Relaxed structures from a DFT study of an N dangling bond (backed by two Si) near the interface of Si4O5N2 on Si(001)

They can include metastable forms and reference structures, such as a clean host or a free molecule. Learned potentials proposed many of the starting structures, and made any amorphous part.

A reaction's end (H8N22O54Si154), relaxed in HSE06:
238
Lattice="11.5491 0 0 0 11.5491 0 -0.5436 -0.5228 28.8671" pbc="T T T"
O 10.913 7.283 0.159
O 0.391 11.348 0.331
O 3.3 11.314 0.348
Si 10.299 11.413 0.529
Si 9.301 3.827 0.573
O 5.148 6.027 0.614
Si 4.94 11.243 0.64
Si 2.197 3.561 0.662
Si 4.57 7.535 0.679
Si 5.179 3.288 0.829
Si 9.474 7.441 1.001
Si 2.272 7.581 1.045
Si 1.844 11.348 1.141
Si 9.566 1.786 1.833
O 5.553 8.071 1.861
Si 1.798 5.518 2.045
Si 9.556 9.569 1.976
Si 5.48 1.459 2.138
Si 5.465 5.234 2.052
Si 1.844 1.828 2.243
Si 9.382 5.509 2.228
Si 5.531 9.66 2.305
Si 1.816 9.42 2.399
Si 7.581 1.718 3.269
Si 11.359 1.859 3.424
Si 7.393 5.597 3.423
Si 11.402 5.553 3.438
Si 7.618 9.647 3.4
Si 3.649 5.559 3.524
Si 11.337 9.45 3.531
Si 3.7 1.723 3.642
Si 3.687 9.564 3.755
Si 7.497 3.644 4.741
Si 7.499 7.604 4.71
Si 7.583 -0.068 4.824
Si 11.354 7.492 4.822
Si 11.363 11.447 4.791
Si 3.701 3.683 4.927
Si 11.378 3.701 4.871
Si 3.698 7.511 4.887
Si 3.642 11.448 5.063
Si 9.405 7.529 6.143
Si 9.477 -0.106 6.198
Si 1.747 3.682 6.245
Si 5.646 3.67 6.224
Si 9.413 3.698 6.17
Si 1.734 7.531 6.195
Si 5.642 7.553 6.191
Si 5.66 11.425 6.227
Si 1.666 11.434 6.261
Si 9.418 5.627 7.546
Si 1.708 9.474 7.539
Si 9.444 9.478 7.512
Si 1.723 1.78 7.618
Si 5.628 1.765 7.599
Si 9.454 1.792 7.576
Si 1.745 5.627 7.585
Si 5.649 5.625 7.558
Si 5.619 9.481 7.556
Si 3.68 1.753 8.923
Si 7.538 1.759 8.948
Si 3.699 5.634 8.919
Si 11.353 5.632 8.929
Si 3.649 9.497 8.871
Si 7.54 9.491 8.912
Si 11.357 9.487 8.905
Si 11.364 1.78 8.963
Si 7.534 5.631 8.953
Si -0.174 -0.16 10.313
Si 3.66 -0.167 10.285
Si 7.526 -0.16 10.322
Si -0.174 3.698 10.296
Si 3.686 3.678 10.26
Si 7.523 3.683 10.277
Si -0.174 7.589 10.272
Si 3.66 7.599 10.254
Si 7.533 7.585 10.281
Si 9.438 3.648 11.617
Si 1.772 3.663 11.634
Si 5.599 3.686 11.626
Si 9.464 7.612 11.628
Si 5.583 7.666 11.606
Si 1.764 -0.168 11.687
Si 5.566 -0.158 11.661
Si 9.457 -0.152 11.683
Si 1.747 7.565 11.653
Si 9.484 5.619 12.837
Si 5.538 5.699 12.837
Si 5.564 1.761 13.013
Si 1.758 5.593 12.958
Si 1.747 1.761 13.056
Si 9.444 1.765 13.053
Si 1.803 9.466 13.079
Si 5.616 9.526 13.11
Si 9.449 9.498 13.075
Si 7.515 5.781 14.029
Si -0.211 5.446 14.244
Si 3.699 5.677 14.299
Si -0.183 1.717 14.437
Si 7.481 1.729 14.377
Si 3.675 1.816 14.431
Si -0.153 9.426 14.399
Si 3.713 9.461 14.523
Si 7.556 9.63 14.513
Si 7.331 3.867 15.274
Si -0.124 7.367 15.527
Si 7.53 7.547 15.578
Si 3.615 3.814 15.734
Si -0.187 -0.226 15.805
Si 3.731 -0.096 15.81
Si -0.263 3.624 15.827
Si 3.741 7.471 15.863
Si 7.618 -0.007 16.054
Si 9.066 3.867 16.74
Si 5.626 4.449 16.786
Si 9.483 7.081 16.767
Si 5.787 6.799 16.942
Si 1.693 6.88 16.918
Si 1.744 0.194 17.015
H 1.727 1.694 17.006
Si 1.709 4.374 17.052
Si 5.571 -0.032 17.307
N 9.286 5.432 17.412
Si 9.677 -0.031 17.475
O 8.295 2.759 17.755
O 1.392 7.842 18.221
O 5.356 10.125 18.207
O 6.04 3.952 18.33
N 5.64 1.354 18.417
N 9.753 7.641 18.403
O 9.465 10.238 18.448
O 10.236 1.118 18.539
O 1.991 3.708 18.533
O 6.293 6.98 18.497
Si 6.898 2.599 18.59
Si 9.691 6.019 18.946
Si 1.842 -0.041 19.351
Si 9.381 8.945 19.413
O 11.122 5.466 19.459
N 3.556 -0.092 19.604
O 3.418 8.68 19.564
Si 4.425 9.954 19.55
Si 1.813 8.383 19.678
Si 4.535 1.331 19.782
N 1.044 1.499 19.941
Si 7.137 7.072 19.881
Si 10.869 1.323 20.038
Si 1.924 3.05 20.018
N 7.798 8.674 20.015
N 1.19 9.999 20.04
O 7.41 2.307 20.087
N 8.482 5.936 20.127
N 3.48 2.528 20.569
O 1.353 7.119 20.672
O 10.378 9.034 20.742
O 7.559 -0.303 20.825
Si 0.441 5.722 20.809
O 5.41 9.718 20.808
O 10.619 -0.007 20.909
O 10.151 2.487 20.915
O 1.324 4.318 20.94
H 6.136 6.847 20.927
Si 7.011 9.745 21.074
Si 7.044 1.187 21.221
Si -0.093 10.193 21.172
N 5.367 1.166 21.322
Si 9.013 5.656 21.733
N 10.749 5.89 22.029
H 2.91 0.516 22.083
Si 3.886 1.607 22.067
O 8.639 4.161 22.218
Si 9.242 2.67 22.27
O 7.973 1.67 22.448
O 8.083 6.691 22.561
O 7.302 9.263 22.604
O 0.548 10.363 22.663
H 1.047 2.737 23.019
Si 7.215 7.813 23.322
O 5.628 7.429 23.377
H 1.645 2.72 23.461
O 3.999 2.015 23.643
O 10.136 2.429 23.585
H 1.235 4.754 23.743
Si 10.951 6.186 23.72
O 10.779 7.767 24.075
Si 1.003 10.885 24.158
H 7.073 4.38 24.345
N 0.85 5.493 24.314
O 2.501 -0.049 24.364
O 9.638 5.552 24.45
O 3.225 8.082 24.354
O 0.023 0.526 24.622
Si 4.705 7.509 24.703
Si 3.594 1.03 24.913
N 7.818 7.75 24.924
Si 10.473 1.651 24.956
N 0.88 9.48 25.126
N 7.111 4.953 25.174
Si 8.378 6.094 25.316
O 4.903 0.239 25.437
O 4.609 6.025 25.383
Si 10.905 8.757 25.356
O 9.784 9.907 25.476
O 9.203 0.912 25.634
Si 2.194 8.494 25.556
N 5.37 8.614 25.841
O 11.009 2.762 25.987
Si 1.341 5.55 25.968
Si 7.05 8.828 26.048
N 7.266 10.549 26.049
O 3.05 1.96 26.119
Si 5.74 5.144 26.176
O 1.812 7.071 26.234
Si 8.893 11.009 26.278
O 2.468 4.464 26.383
Si 5.919 -0.092 26.672
O 10.898 7.899 26.72
O 2.953 9.371 26.668
N 5.098 3.677 26.803
N 8.872 6.162 26.938
Si 3.403 3.292 27.009
N -0.002 5.243 27.008
Si 4.445 9.095 27.192
O 6.46 1.294 27.311
Si -0.402 3.605 27.352
O 6.302 6.026 27.429
Si 10.46 6.503 27.424
O 7.451 8.374 27.559
Si 6.066 2.749 27.939
Si 7.633 6.792 27.947
N 5.09 10.53 27.901
O 9.215 11.009 27.869
O 0.706 2.836 28.225
O 4.364 7.892 28.249
O 9.871 3.581 28.309
O 7.421 3.418 28.506
H 1.212 7.289 28.554
N 3.182 2.993 28.724

A reaction's end (H8N22O54Si154), relaxed in HSE06:
238
Lattice="11.5491 0 0 0 11.5491 0 -0.5436 -0.5228 28.8671" pbc="T T T"
O 10.913 7.282 0.158
O 0.39 11.347 0.33
O 3.299 11.314 0.346
Si 10.298 11.412 0.528
Si 9.3 3.827 0.571
O 5.147 6.027 0.612
Si 4.939 11.243 0.638
Si 2.197 3.56 0.66
Si 4.569 7.535 0.678
Si 5.179 3.288 0.828
Si 9.474 7.44 1
Si 2.271 7.58 1.043
Si 1.843 11.347 1.14
Si 9.565 1.785 1.831
O 5.552 8.07 1.86
Si 1.797 5.517 2.043
Si 9.555 9.568 1.975
Si 5.479 1.459 2.136
Si 5.464 5.234 2.05
Si 1.843 1.828 2.241
Si 9.381 5.508 2.227
Si 5.53 9.66 2.304
Si 1.815 9.419 2.398
Si 7.58 1.717 3.268
Si 11.358 1.858 3.423
Si 7.392 5.596 3.421
Si 11.401 5.552 3.436
Si 7.617 9.646 3.399
Si 3.648 5.558 3.522
Si 11.336 9.449 3.53
Si 3.699 1.722 3.64
Si 3.687 9.564 3.754
Si 7.496 3.644 4.74
Si 7.498 7.603 4.709
Si 7.582 -0.069 4.823
Si 11.354 7.491 4.821
Si 11.363 11.446 4.79
Si 3.701 3.682 4.926
Si 11.378 3.7 4.87
Si 3.697 7.51 4.885
Si 3.641 11.447 5.062
Si 9.405 7.528 6.142
Si 9.476 -0.107 6.197
Si 1.746 3.681 6.243
Si 5.646 3.669 6.223
Si 9.412 3.697 6.168
Si 1.733 7.53 6.194
Si 5.642 7.552 6.19
Si 5.659 11.424 6.226
Si 1.665 11.434 6.26
Si 9.417 5.626 7.544
Si 1.707 9.473 7.538
Si 9.444 9.477 7.511
Si 1.722 1.779 7.617
Si 5.627 1.764 7.598
Si 9.453 1.791 7.575
Si 1.744 5.626 7.584
Si 5.649 5.624 7.557
Si 5.618 9.48 7.555
Si 3.679 1.752 8.922
Si 7.537 1.758 8.947
Si 3.698 5.633 8.918
Si 11.353 5.631 8.928
Si 3.648 9.496 8.87
Si 7.539 9.49 8.911
Si 11.356 9.486 8.904
Si 11.363 1.779 8.961
Si 7.533 5.63 8.952
Si -0.175 -0.162 10.312
Si 3.659 -0.169 10.284
Si 7.525 -0.161 10.321
Si -0.175 3.697 10.294
Si 3.685 3.677 10.259
Si 7.522 3.682 10.276
Si -0.174 7.588 10.271
Si 3.66 7.598 10.253
Si 7.532 7.584 10.28
Si 9.437 3.647 11.616
Si 1.771 3.662 11.633
Si 5.598 3.685 11.625
Si 9.464 7.611 11.627
Si 5.583 7.665 11.605
Si 1.763 -0.169 11.686
Si 5.565 -0.16 11.66
Si 9.457 -0.153 11.682
Si 1.747 7.563 11.652
Si 9.483 5.618 12.836
Si 5.537 5.697 12.836
Si 5.564 1.76 13.012
Si 1.757 5.592 12.957
Si 1.746 1.759 13.055
Si 9.444 1.764 13.052
Si 1.802 9.464 13.078
Si 5.615 9.525 13.109
Si 9.448 9.497 13.074
Si 7.514 5.78 14.028
Si -0.212 5.445 14.243
Si 3.698 5.675 14.299
Si -0.184 1.716 14.436
Si 7.481 1.727 14.376
Si 3.674 1.814 14.43
Si -0.153 9.424 14.399
Si 3.712 9.459 14.523
Si 7.555 9.629 14.512
Si 7.331 3.866 15.273
Si -0.124 7.366 15.526
Si 7.529 7.546 15.577
Si 3.615 3.812 15.734
Si -0.188 -0.227 15.804
Si 3.73 -0.098 15.809
Si -0.263 3.623 15.826
Si 3.74 7.47 15.862
Si 7.617 -0.008 16.053
Si 9.066 3.866 16.739
Si 5.626 4.448 16.785
Si 9.482 7.08 16.767
Si 5.786 6.798 16.941
Si 1.692 6.878 16.917
Si 1.744 0.193 17.015
H 1.727 1.693 17.006
Si 1.708 4.373 17.052
Si 5.571 -0.033 17.306
N 9.286 5.43 17.412
Si 9.677 -0.032 17.475
O 8.295 2.757 17.754
O 1.392 7.84 18.221
O 5.356 10.123 18.206
O 6.04 3.951 18.329
N 5.64 1.353 18.416
N 9.753 7.64 18.402
O 9.465 10.237 18.447
O 10.236 1.117 18.538
O 1.99 3.707 18.533
O 6.292 6.978 18.497
Si 6.898 2.597 18.588
Si 9.69 6.018 18.945
Si 1.842 -0.042 19.351
Si 9.381 8.944 19.412
O 11.121 5.465 19.459
Si 4.425 9.953 19.549
N 3.556 -0.093 19.603
O 3.418 8.678 19.564
Si 1.812 8.381 19.677
Si 4.535 1.33 19.781
N 1.044 1.497 19.941
Si 7.137 7.071 19.88
Si 10.869 1.322 20.038
Si 1.924 3.049 20.018
N 7.797 8.672 20.014
N 1.189 9.997 20.04
O 7.41 2.305 20.085
N 8.481 5.935 20.126
N 3.479 2.526 20.569
O 1.353 7.117 20.672
O 10.377 9.033 20.741
O 7.56 -0.304 20.823
Si 0.44 5.721 20.809
O 5.41 9.717 20.807
O 10.619 -0.008 20.909
O 10.151 2.486 20.915
O 1.324 4.317 20.94
H 6.136 6.846 20.926
Si 7.011 9.744 21.073
Si 7.044 1.186 21.22
Si -0.094 10.192 21.172
N 5.367 1.165 21.321
Si 9.013 5.655 21.732
N 10.748 5.888 22.028
H 2.912 0.51 22.083
Si 3.886 1.604 22.066
O 8.639 4.16 22.217
Si 9.242 2.67 22.269
O 7.973 1.669 22.447
O 8.083 6.69 22.56
O 7.302 9.262 22.603
O 0.548 10.362 22.663
H 1.04 2.725 23.02
Si 7.214 7.812 23.321
O 5.628 7.429 23.375
H 1.64 2.716 23.459
O 3.998 2.014 23.642
O 10.135 2.428 23.583
H 1.243 4.764 23.737
Si 10.95 6.186 23.719
O 10.777 7.766 24.073
Si 1.002 10.884 24.157
H 7.073 4.378 24.344
N 0.85 5.494 24.314
O 2.5 -0.051 24.363
O 9.638 5.551 24.45
O 3.224 8.081 24.352
O 0.023 0.525 24.621
Si 4.705 7.508 24.701
Si 3.592 1.029 24.912
N 7.818 7.749 24.924
Si 10.473 1.65 24.955
N 0.88 9.479 25.125
N 7.111 4.952 25.173
Si 8.378 6.093 25.315
O 4.902 0.238 25.435
O 4.609 6.024 25.382
Si 10.904 8.757 25.355
O 9.783 9.906 25.475
O 9.203 0.911 25.634
Si 2.193 8.493 25.555
N 5.369 8.613 25.84
O 11.008 2.762 25.986
Si 1.341 5.549 25.967
Si 7.049 8.828 26.047
N 7.265 10.548 26.048
O 3.048 1.959 26.117
Si 5.739 5.143 26.175
O 1.813 7.071 26.234
Si 8.893 11.009 26.277
O 2.468 4.463 26.381
Si 5.918 -0.093 26.67
O 10.897 7.898 26.718
O 2.953 9.37 26.666
N 5.098 3.676 26.802
N 8.871 6.162 26.937
Si 3.402 3.291 27.008
N -0.003 5.242 27.007
Si 4.444 9.094 27.191
O 6.459 1.293 27.31
Si -0.403 3.604 27.35
O 6.301 6.025 27.427
Si 10.459 6.503 27.423
O 7.45 8.374 27.558
Si 6.066 2.748 27.937
Si 7.632 6.792 27.947
N 5.089 10.529 27.899
O 9.214 11.008 27.868
O 0.706 2.835 28.223
O 4.363 7.892 28.248
O 9.871 3.581 28.308
O 7.421 3.418 28.503
H 1.21 7.288 28.553
N 3.182 2.993 28.723
